Relaxed structures from a DFT study of an O vacancy near the interface of amorphous HfO2 on amorphous In3GaZn2O8

They can include metastable forms and reference structures, such as a clean host or a free molecule. Learned potentials proposed many of the starting structures, and made any amorphous part.

A reaction's end (Ga10H2Hf40In30O159Zn20, charge +2), relaxed in r2SCAN:
261
Lattice="11 0 0 0 11 0 0 0 26.6804" pbc="T T T"
O 4.359 5.724 0.328
In 1.734 9.247 0.293
O 5.089 10.974 0.508
Ga 0.831 4.071 0.746
O 3.488 8.247 0.728
O 10.504 5.378 0.902
In 9.617 1.82 0.953
Zn 5.075 1.845 1.081
O 0.409 7.766 1.124
O 7 5.272 1.42
Zn 6.904 7.369 1.432
O 7.431 9.649 1.483
O 8.853 7.325 1.57
In 9.629 9.371 1.806
O 0.567 2.602 1.904
O 0.715 10.186 1.932
In 1.86 0.943 2.046
O 1.938 5.027 1.998
In 4.862 9.49 1.978
In 3.665 6.479 2.113
Zn 7.233 0.382 2.335
In 8.88 5.25 2.331
O 3.566 2.146 2.406
Ga 0.741 6.444 2.412
O 9.247 0.389 2.481
O 6.412 2.236 2.522
Zn 5.93 4.091 2.467
O 9.132 3.185 2.753
O 5.391 7.587 2.765
O 3.138 10.394 2.96
Zn 3.026 3.774 3.312
O 2.13 7.315 3.302
O 4.597 4.997 3.474
O 5.795 10.672 3.566
O 10.515 5.887 3.664
Zn 4.283 0.865 3.806
In 1.571 9.219 3.759
O 10.286 9.066 3.902
Zn 7.759 2.413 3.962
In 10.98 3.403 3.965
O 0.708 1.277 4.229
O 7.893 5.614 4.224
In 9.973 0.114 4.516
In 5.773 6.561 4.664
In 9.249 7.356 4.681
O 1.856 3.863 4.832
O 8.028 0.665 4.941
O 7.287 8.069 4.904
In 6.656 9.921 5.353
O 3.526 1.369 5.452
O 9.785 3.64 5.638
O 7.05 3.074 5.659
O 3.865 6.877 5.738
Ga 8.08 4.636 5.836
O 1.888 9.183 5.822
In 1.56 1.324 6.194
In 2.616 5.233 6.222
O 6.31 5.465 6.348
O 4.758 9.701 6.373
O 10.728 0.081 6.508
O 9.898 7.975 6.55
Ga 3.409 8.425 6.604
Zn 5.49 3.568 6.844
Ga 4.26 0.425 6.859
In 7.641 1.431 6.944
Zn 0.324 9.2 6.964
O 7.49 10.36 7.225
O 5.579 1.556 7.413
O 8.811 5.351 7.415
O 1.002 5.552 7.444
O 3.808 4.171 7.501
In 10.545 4.005 7.662
O 2.728 0.379 7.853
O 0.852 2.321 7.923
Ga 9.138 7.09 7.926
O 9.071 2.325 8.096
Zn 6.45 6.033 8.144
O 2.978 8.085 8.417
In 10.331 0.59 8.544
O 6.364 4.055 8.789
O 7.542 7.572 8.754
O 0.529 9.756 8.864
Zn 1.406 6.685 8.969
In 7.046 9.684 9.111
Zn 2.136 2.035 9.349
O 10.399 7.028 9.276
Zn 5.423 1.297 9.407
In 2.645 9.937 9.448
In 4.359 4.443 9.536
O 4.951 10.37 9.616
O 9.08 10.033 9.731
O 7.284 1.179 9.753
In 8.011 3.325 9.786
O 10.018 4.257 9.8
O 5.33 6.403 9.756
O 4.008 2.44 9.894
O 2.683 5.628 10.183
Ga 10.521 8.79 10.249
O 10.439 1.226 10.496
In 3.73 7.373 10.645
O 2.31 0.512 10.73
O 1.335 7.923 10.717
Ga 9.773 5.915 10.776
In 6.975 7.06 11.041
O 1.664 3.003 11.182
O 7.987 5.259 11.214
O 6.648 9.107 11.185
In 8.566 0.549 11.266
O 9.147 7.659 11.317
In 10.621 3.049 11.579
O 3.508 9.159 11.616
Ga 5.134 10.125 11.585
Zn 0.752 0.369 11.802
O 8.513 2.691 11.816
In 3.572 1.936 11.929
O 10.815 9.676 12.042
O 4.076 4.067 12.106
In 2.077 4.832 12.067
O 5.446 0.901 12.245
O 10.875 5.254 12.166
O 5.229 6.822 12.469
In 1.367 8.358 12.766
Zn 8.101 4.227 12.948
O 10.827 1.494 13.123
In 9.099 8.761 13.09
O 8.148 10.706 13.099
Ga 4.999 5.155 13.22
O 2.205 6.467 13.431
O 2.641 0.984 13.567
O 5.227 9.868 13.678
O 6.448 4.243 13.851
O 10.666 7.563 13.892
O 1.229 3.903 13.961
O 7.656 7.616 14.002
Zn 5.803 8.024 13.956
Hf 6.348 0.473 14.197
Hf 0.077 5.66 14.287
Zn 3.399 10.349 14.318
O 9.347 4.553 14.482
Zn 9.751 0.616 14.582
Hf 1.193 2.01 14.625
O 2.253 8.773 14.675
O 4.262 5.316 14.96
O 5.218 1.997 15.095
Hf 3.078 6.971 15.348
O 0.445 10.867 15.313
O 8.04 0.597 15.393
Zn 8.228 6.726 15.571
O 10.448 2.276 15.678
O 4.833 7.998 15.668
Hf 5.771 3.979 15.788
O 1.342 6.013 15.943
H 9.75 6.243 16.105
O 2.44 2.366 16.202
O 5.837 10.814 16.161
O 3.11 10.735 16.274
O 7.465 2.925 16.447
Hf 9.332 3.696 16.367
O 6.794 5.586 16.429
Hf 1.359 9.774 16.629
Hf 4.298 1.263 16.82
O 7.579 8.053 17.007
Hf 5.736 9.025 17.156
Hf 7.742 0.963 17.325
O 4.554 3.481 17.338
O 2.531 7.858 17.331
O 10.783 8.297 17.393
O 0.107 4.177 17.515
O 9.438 10.74 17.653
Hf 0.866 6.608 17.845
Hf 2.023 3.354 17.862
O 8.717 4.877 18.086
O 9.215 2.174 18.22
O 5.89 1.33 18.282
H 9.336 5.595 18.303
Hf 9 8.853 18.315
Hf 6.882 6.185 18.353
O 1.261 10.724 18.439
O 5.276 7.458 18.452
O 4.463 9.954 18.534
O 7.189 10.091 18.523
O 3.321 1.91 18.664
O 2.209 5.18 18.774
O 0.858 2.205 19.079
Hf 10.479 0.581 19.206
O 6.01 4.803 19.313
Hf 5.192 3.015 19.444
O 8.332 7.194 19.441
Hf 3.607 8.217 19.447
Hf 10.133 3.663 19.455
O 10.676 5.888 19.484
O 1.49 7.705 19.714
O 10.002 9.502 19.971
Hf 2.484 0.698 20.091
Hf 5.894 10.751 20.05
O 6.794 2.414 20.478
O 8.7 4.492 20.634
O 4.482 1.068 20.719
O 9.827 1.958 20.683
Hf 1.538 5.766 20.72
O 3.617 6.613 20.702
O 2.68 9.728 20.735
O 5.059 9.074 20.912
O 0.611 0.196 20.988
O 4.263 3.719 21.137
O 0.479 4 21.054
Hf 9.276 6.336 21.148
Hf 0.668 9.094 21.214
O 7.314 10.662 21.404
O 2.268 1.936 21.719
O 0.099 6.974 21.858
Hf 7.504 3.464 21.958
Hf 0.284 2.114 22.13
O 8.025 7.611 22.07
Hf 4.414 5.502 22.254
O 6.426 5.19 22.358
O 2.26 5.629 22.58
Hf 3.897 9.137 22.625
Hf 4.137 2.159 22.659
Hf 8.201 9.524 22.672
O 1.955 8.559 22.814
O 10.227 9.395 22.787
O 8.873 5.346 23.03
O 4.177 0.041 23.112
O 6.195 2.354 23.214
O 8.925 2.598 23.235
O 4.818 7.372 23.277
O 4.047 4.051 23.635
O 0.594 0.666 23.729
O 0.45 3.246 23.821
Hf 7.267 6.576 23.802
Hf 1.36 6.878 23.875
O 8.625 10.912 24.24
O 7.283 8.633 24.264
Hf 9.73 4.202 24.538
O 3.213 1.839 24.563
Hf 7.527 1.689 24.654
Hf 10.505 10.235 24.715
O 6.134 0.182 24.908
O 10.935 5.899 24.903
O 3.759 9.192 24.853
O 5.765 5.781 24.988
O 2.811 6.307 25.072
O 0.594 8.495 25.249
Hf 4.127 0.119 25.27
Hf 1.179 1.88 25.29
O 8.031 3.505 25.439
O 8.425 6.23 25.461
Hf 3.863 4.295 25.612
Hf 4.506 7.374 25.608
Hf 7.278 9.896 26.096
O 10.851 0.542 26.212
O 10.587 3.106 26.188
O 9.286 9.137 26.215
O 5.293 3.12 26.349
O 2.162 3.505 26.283
Zn 6.756 4.657 26.301
Hf 10.028 7.102 26.362
O 2.392 0.302 26.514
O 7.938 0.961 26.614
O 6.062 8.271 26.562

A reaction's end (Ga10H2Hf40In30O159Zn20, charge +2), relaxed in r2SCAN:
261
Lattice="11 0 0 0 11 0 0 0 26.6804" pbc="T T T"
O 4.368 5.721 0.343
In 1.735 9.245 0.295
O 5.091 10.973 0.512
Ga 0.837 4.068 0.744
O 3.487 8.244 0.736
O 10.508 5.375 0.907
In 9.626 1.818 0.953
Zn 5.077 1.844 1.083
O 0.413 7.764 1.128
O 7.002 5.27 1.425
Zn 6.907 7.364 1.44
O 7.437 9.649 1.49
O 8.857 7.325 1.578
In 9.631 9.374 1.807
O 0.569 2.6 1.902
O 0.714 10.188 1.931
In 1.863 0.942 2.038
O 1.94 5.024 1.999
In 4.864 9.488 1.98
In 3.663 6.479 2.121
Zn 7.234 0.386 2.332
In 8.882 5.249 2.333
O 3.566 2.147 2.404
Ga 0.741 6.44 2.413
O 9.248 0.393 2.482
O 6.412 2.24 2.523
Zn 5.927 4.095 2.474
O 9.133 3.184 2.752
O 5.392 7.587 2.77
O 3.136 10.393 2.96
Zn 3.025 3.771 3.316
O 2.127 7.311 3.31
O 4.593 4.997 3.483
O 5.795 10.675 3.563
O 10.516 5.886 3.668
Zn 4.281 0.865 3.803
In 1.569 9.22 3.758
O 10.286 9.07 3.903
Zn 7.759 2.414 3.961
In 10.976 3.404 3.964
O 0.704 1.283 4.228
O 7.891 5.62 4.223
In 9.971 0.118 4.518
In 5.77 6.568 4.666
In 9.247 7.36 4.677
O 1.852 3.862 4.834
O 8.025 0.669 4.941
O 7.286 8.074 4.91
In 6.653 9.927 5.35
O 3.522 1.378 5.444
O 9.78 3.647 5.636
O 7.046 3.08 5.654
O 3.862 6.887 5.743
Ga 8.076 4.641 5.832
O 1.881 9.187 5.822
In 1.555 1.343 6.19
In 2.606 5.246 6.213
O 6.304 5.467 6.344
O 4.753 9.71 6.372
O 10.723 0.093 6.511
O 9.891 7.986 6.545
Ga 3.402 8.436 6.605
Zn 5.48 3.576 6.835
Ga 4.252 0.434 6.853
In 7.635 1.44 6.943
Zn 0.316 9.213 6.963
O 7.483 10.369 7.221
O 5.571 1.568 7.403
O 8.803 5.36 7.412
O 0.991 5.568 7.434
O 3.797 4.18 7.491
In 10.538 4.019 7.658
O 2.716 0.393 7.842
O 0.842 2.335 7.921
Ga 9.125 7.102 7.917
O 9.065 2.337 8.094
Zn 6.438 6.042 8.137
O 2.965 8.104 8.421
In 10.327 0.605 8.545
O 7.531 7.58 8.747
O 6.349 4.066 8.783
O 0.518 9.768 8.864
Zn 1.387 6.703 8.958
In 7.033 9.692 9.101
O 10.385 7.042 9.269
Zn 5.409 1.321 9.396
Zn 2.115 2.057 9.352
In 2.632 9.965 9.441
In 4.341 4.459 9.524
O 4.932 10.394 9.598
O 7.269 1.2 9.739
O 5.312 6.414 9.743
O 9.067 10.046 9.727
In 8 3.342 9.774
O 10.011 4.271 9.798
O 3.989 2.458 9.887
O 2.663 5.65 10.166
Ga 10.509 8.805 10.249
O 10.431 1.234 10.503
In 3.714 7.396 10.626
O 2.291 0.535 10.727
O 1.307 7.933 10.725
Ga 9.757 5.932 10.764
In 6.957 7.066 11.033
O 1.638 3.026 11.178
O 7.973 5.273 11.2
O 6.608 9.101 11.154
In 8.55 0.571 11.252
O 9.139 7.676 11.316
In 10.602 3.059 11.581
O 3.492 9.179 11.605
Ga 5.118 10.145 11.56
Zn 0.746 0.391 11.825
O 8.501 2.708 11.806
In 3.56 1.956 11.923
In 2.048 4.863 12.046
O 4.039 4.085 12.088
O 10.799 9.697 12.05
O 5.419 0.903 12.241
O 10.848 5.285 12.167
O 5.197 6.826 12.451
In 1.343 8.374 12.77
Zn 8.08 4.24 12.936
O 8.062 10.695 13.037
O 10.811 1.508 13.149
In 9.076 8.795 13.078
Ga 4.965 5.164 13.205
O 2.18 6.488 13.422
O 2.604 1.012 13.548
O 5.214 9.87 13.679
O 6.407 4.224 13.801
Zn 5.771 8.026 13.926
O 1.217 3.945 13.951
O 7.627 7.628 13.959
O 10.64 7.615 13.951
Hf 6.366 0.44 14.191
Zn 3.388 10.385 14.249
Hf 0.038 5.672 14.28
O 9.291 4.604 14.481
Hf 1.186 2.071 14.638
Zn 9.805 0.675 14.67
O 2.269 8.793 14.659
O 4.24 5.303 14.955
O 5.21 1.965 15.074
Hf 3.054 6.972 15.338
O 8.086 0.488 15.376
O 0.491 10.899 15.367
Zn 8.194 6.685 15.49
O 4.83 7.969 15.649
O 10.465 2.359 15.699
Hf 5.753 3.949 15.74
O 1.3 6.035 15.922
H 9.736 6.277 16.06
O 2.461 2.356 16.203
O 3.191 10.741 16.234
O 5.895 10.8 16.193
O 7.443 2.834 16.357
Hf 9.241 3.753 16.407
O 6.858 5.504 16.365
H 10.379 7.946 16.364
Hf 1.496 9.814 16.621
Hf 4.363 1.256 16.833
O 7.616 7.984 17.006
O 10.701 8.25 17.237
Hf 5.749 8.936 17.154
Hf 7.75 0.932 17.294
O 4.594 3.438 17.328
O 2.503 7.84 17.304
O 0.169 4.25 17.521
O 9.419 10.711 17.681
Hf 2.04 3.316 17.867
Hf 0.886 6.435 17.893
O 8.711 4.774 18.09
O 9.23 2.16 18.171
O 5.924 1.301 18.31
Hf 7.075 6.036 18.327
O 5.319 7.402 18.438
Hf 8.874 8.87 18.415
O 1.287 10.701 18.431
O 4.474 9.905 18.522
O 7.172 10.027 18.541
O 3.344 1.884 18.672
O 2.26 5.168 18.77
O 0.857 2.191 19.041
Hf 10.492 0.604 19.183
O 6.008 4.796 19.3
Hf 10.069 3.728 19.395
Hf 3.657 8.152 19.433
Hf 5.217 3.012 19.456
O 10.703 5.885 19.538
O 8.321 7.204 19.505
O 1.503 7.669 19.686
O 10.063 9.442 19.939
Hf 2.493 0.674 20.097
Hf 5.874 10.718 20.056
O 6.806 2.42 20.497
O 9.823 1.968 20.645
O 4.491 1.042 20.732
O 8.684 4.513 20.654
O 3.617 6.583 20.726
O 2.69 9.703 20.728
Hf 1.543 5.745 20.762
O 5.063 9.039 20.914
O 0.608 0.191 20.969
O 0.484 3.987 21.036
O 4.274 3.705 21.147
Hf 9.296 6.338 21.164
Hf 0.693 9.075 21.204
O 7.338 10.623 21.365
O 2.271 1.922 21.712
O 0.129 6.97 21.886
Hf 7.511 3.464 21.977
Hf 0.275 2.123 22.097
O 8.045 7.607 22.104
Hf 4.424 5.487 22.276
O 6.432 5.186 22.38
O 2.265 5.613 22.616
Hf 3.9 9.121 22.63
Hf 4.139 2.144 22.664
Hf 8.201 9.522 22.687
O 1.962 8.557 22.825
O 10.226 9.398 22.773
O 8.883 5.343 23.046
O 4.192 0.024 23.114
O 6.198 2.343 23.222
O 8.934 2.587 23.236
O 4.818 7.363 23.289
O 4.052 4.033 23.649
O 0.593 0.663 23.716
O 0.451 3.242 23.808
Hf 7.274 6.574 23.817
Hf 1.365 6.879 23.893
O 8.628 10.91 24.244
O 7.273 8.633 24.277
Hf 9.743 4.194 24.539
O 3.21 1.818 24.556
Hf 7.531 1.686 24.662
Hf 10.513 10.235 24.704
O 6.138 0.179 24.915
O 10.938 5.896 24.913
O 3.759 9.184 24.861
O 5.765 5.777 24.998
O 2.814 6.304 25.095
Hf 4.131 0.109 25.274
Hf 1.181 1.877 25.273
O 0.597 8.495 25.251
O 8.037 3.505 25.436
O 8.423 6.237 25.477
Hf 3.869 4.297 25.624
Hf 4.51 7.372 25.619
Hf 7.282 9.893 26.103
O 10.856 0.542 26.203
O 10.595 3.104 26.186
O 9.29 9.136 26.217
O 2.168 3.498 26.28
Zn 6.763 4.651 26.307
O 5.298 3.115 26.35
Hf 10.029 7.102 26.369
O 2.396 0.296 26.517
O 7.942 0.96 26.62
O 6.061 8.273 26.578

A reaction's end (Ga10H2Hf40In30O159Zn20, charge +2), relaxed in r2SCAN:
261
Lattice="11 0 0 0 11 0 0 0 26.6804" pbc="T T T"
O 4.377 5.726 0.345
In 1.742 9.249 0.294
O 5.096 10.982 0.518
Ga 0.846 4.074 0.749
O 3.492 8.247 0.74
O 10.521 5.384 0.913
In 9.633 1.823 0.953
Zn 5.079 1.854 1.075
O 0.422 7.771 1.135
O 7.007 5.281 1.43
Zn 6.918 7.377 1.44
O 7.446 9.645 1.49
O 8.868 7.33 1.589
In 9.64 9.378 1.807
O 0.581 2.607 1.91
O 0.723 10.189 1.938
In 1.872 0.943 2.033
O 1.95 5.027 2.006
In 4.869 9.488 1.974
In 3.672 6.484 2.12
Zn 7.239 0.394 2.3
In 8.889 5.253 2.329
O 3.571 2.152 2.399
Ga 0.749 6.444 2.415
O 9.256 0.396 2.48
O 6.41 2.244 2.521
Zn 5.929 4.099 2.464
O 9.139 3.188 2.747
O 5.399 7.591 2.774
O 3.146 10.397 2.963
Zn 3.029 3.774 3.311
O 2.136 7.309 3.318
O 4.6 4.998 3.486
O 5.806 10.679 3.552
O 10.527 5.882 3.67
Zn 4.297 0.874 3.789
In 1.582 9.22 3.758
Zn 7.766 2.41 3.945
O 10.298 9.068 3.907
In 10.984 3.409 3.954
O 0.707 1.287 4.23
O 7.902 5.618 4.223
In 9.983 0.115 4.512
In 5.783 6.561 4.66
In 9.259 7.358 4.671
O 1.86 3.851 4.838
O 8.035 0.663 4.926
O 7.298 8.065 4.912
In 6.656 9.918 5.327
O 3.535 1.377 5.434
O 7.057 3.076 5.641
O 9.795 3.66 5.629
O 3.879 6.879 5.749
Ga 8.086 4.637 5.829
O 1.893 9.172 5.825
In 1.568 1.354 6.179
In 2.616 5.246 6.2
O 6.314 5.462 6.342
O 4.763 9.7 6.373
O 10.744 0.075 6.506
O 9.902 7.965 6.55
Ga 3.413 8.426 6.608
Ga 4.261 0.427 6.839
Zn 5.485 3.57 6.81
In 7.636 1.422 6.912
Zn 0.328 9.192 6.961
O 7.491 10.355 7.199
O 5.578 1.561 7.392
O 8.802 5.34 7.427
O 1.007 5.569 7.431
O 3.798 4.162 7.473
In 10.562 4.019 7.638
O 2.727 0.401 7.832
O 0.854 2.334 7.914
Ga 9.121 7.091 7.918
O 9.089 2.311 8.041
Zn 6.447 6.035 8.137
O 2.972 8.096 8.428
In 10.341 0.577 8.529
O 7.526 7.581 8.74
O 6.351 4.043 8.755
O 0.537 9.74 8.875
Zn 1.384 6.686 8.967
In 7.024 9.687 9.075
Zn 2.135 2.069 9.34
O 10.375 7.016 9.276
Zn 5.418 1.334 9.384
In 2.656 9.974 9.424
In 4.353 4.46 9.493
O 4.935 10.409 9.585
O 7.285 1.176 9.706
In 8.036 3.301 9.669
O 5.316 6.411 9.741
O 9.071 10.009 9.707
O 10.015 4.247 9.791
O 4.007 2.47 9.905
O 2.674 5.618 10.167
Ga 10.514 8.771 10.251
O 10.403 1.223 10.478
In 3.701 7.384 10.614
O 2.297 0.544 10.71
Ga 9.738 5.906 10.769
O 1.291 7.853 10.752
In 6.944 7.098 11.049
O 7.918 5.267 11.09
In 8.538 0.509 11.228
O 1.641 3.027 11.156
O 6.606 9.136 11.152
O 9.123 7.647 11.325
In 10.602 3.039 11.572
O 3.474 9.188 11.56
Ga 5.099 10.167 11.552
Zn 0.744 0.369 11.781
O 8.482 2.674 11.763
In 3.553 1.955 11.935
In 2.047 4.846 12.045
O 10.806 9.673 12.032
O 5.442 0.927 12.234
O 4.046 4.069 12.164
O 10.775 5.218 12.202
O 5.131 6.841 12.438
Zn 7.686 4.104 12.633
In 1.359 8.367 12.779
O 10.827 1.49 13.091
In 9.095 8.761 13.101
O 8.116 10.7 13.067
Ga 4.877 5.222 13.279
O 2.188 6.472 13.444
O 2.599 1.004 13.55
O 5.157 9.902 13.658
O 7.551 7.618 13.846
O 1.217 3.919 13.939
O 6.435 4.429 13.897
O 10.653 7.594 13.937
Zn 5.706 8.074 13.884
Hf 6.333 0.448 14.216
Hf 0.134 5.679 14.284
Zn 3.35 10.392 14.334
Zn 9.732 0.671 14.557
Hf 1.172 2.028 14.648
O 2.235 8.789 14.692
O 4.187 5.303 15.02
O 5.18 1.97 15.077
O 9.355 5.18 15.091
O 8.049 0.487 15.39
Zn 7.888 6.575 15.374
Hf 3.057 7.013 15.417
O 0.451 10.977 15.361
O 10.342 2.408 15.501
O 4.856 7.974 15.65
Hf 5.698 3.932 15.817
O 1.275 6.069 15.976
O 2.413 2.372 16.221
O 5.841 10.784 16.175
O 3.111 10.736 16.285
O 7.394 2.834 16.388
Hf 9.235 3.677 16.506
O 6.697 5.521 16.494
Hf 1.329 9.823 16.663
Hf 4.308 1.214 16.859
O 7.678 7.955 16.944
H 9.959 6.578 16.961
Hf 5.812 8.93 17.168
Hf 7.741 0.898 17.316
O 4.563 3.439 17.377
O 2.585 7.843 17.358
O 10.881 8.398 17.403
O 0.116 4.114 17.547
H 9.707 6.066 17.478
O 9.457 10.73 17.669
Hf 2.008 3.335 17.907
Hf 0.871 6.626 17.922
O 8.681 4.775 18.137
O 9.219 2.14 18.195
O 5.912 1.286 18.314
Hf 9.033 8.829 18.308
Hf 7.035 6.051 18.418
O 5.362 7.425 18.471
O 4.515 9.909 18.512
O 7.219 10.025 18.493
O 1.27 10.752 18.464
O 3.329 1.867 18.674
O 2.221 5.173 18.789
O 0.863 2.199 19.136
Hf 10.47 0.594 19.238
Hf 10.088 3.727 19.444
O 5.987 4.794 19.382
Hf 3.672 8.184 19.443
Hf 5.205 2.992 19.48
O 8.37 7.232 19.485
O 10.727 5.894 19.553
O 1.526 7.701 19.735
O 10.04 9.488 19.965
Hf 5.901 10.727 20.035
Hf 2.481 0.698 20.122
O 6.816 2.411 20.496
O 4.504 1.05 20.732
O 9.802 1.987 20.686
O 8.683 4.542 20.671
O 3.643 6.593 20.715
O 2.698 9.728 20.735
Hf 1.558 5.751 20.751
O 5.073 9.061 20.918
O 0.603 0.203 21.016
O 0.469 4.009 21.081
O 4.264 3.699 21.16
Hf 9.31 6.364 21.166
Hf 0.69 9.095 21.222
O 7.346 10.642 21.364
O 2.276 1.936 21.744
O 0.136 6.989 21.898
Hf 7.521 3.462 21.973
Hf 0.277 2.137 22.122
O 8.037 7.617 22.098
Hf 4.436 5.496 22.268
O 6.442 5.184 22.392
O 2.285 5.631 22.611
Hf 3.909 9.136 22.631
Hf 4.147 2.153 22.677
Hf 8.206 9.532 22.68
O 1.97 8.576 22.833
O 10.228 9.401 22.793
O 4.196 0.036 23.124
O 8.899 5.367 23.061
O 6.21 2.351 23.229
O 8.941 2.603 23.252
O 4.823 7.372 23.289
O 0.596 0.673 23.736
O 4.064 4.045 23.652
O 0.461 3.252 23.83
Hf 7.286 6.579 23.817
Hf 1.373 6.888 23.886
O 7.284 8.641 24.279
O 8.629 10.921 24.251
Hf 9.747 4.208 24.548
O 3.221 1.831 24.573
Hf 7.535 1.698 24.672
Hf 10.513 10.243 24.714
O 6.143 0.188 24.922
O 10.951 5.907 24.92
O 3.766 9.192 24.866
O 5.777 5.79 25.002
O 2.82 6.311 25.097
Hf 4.137 0.116 25.28
Hf 1.188 1.884 25.288
O 0.602 8.503 25.257
O 8.051 3.51 25.458
O 8.432 6.243 25.489
Hf 3.875 4.303 25.623
Hf 4.516 7.376 25.614
Hf 7.288 9.894 26.099
O 10.86 0.548 26.219
O 10.604 3.112 26.198
O 9.297 9.142 26.223
O 5.312 3.126 26.349
O 2.179 3.503 26.292
Zn 6.772 4.666 26.308
Hf 10.042 7.109 26.37
O 2.401 0.301 26.526
O 7.941 0.962 26.635
O 6.062 8.282 26.581
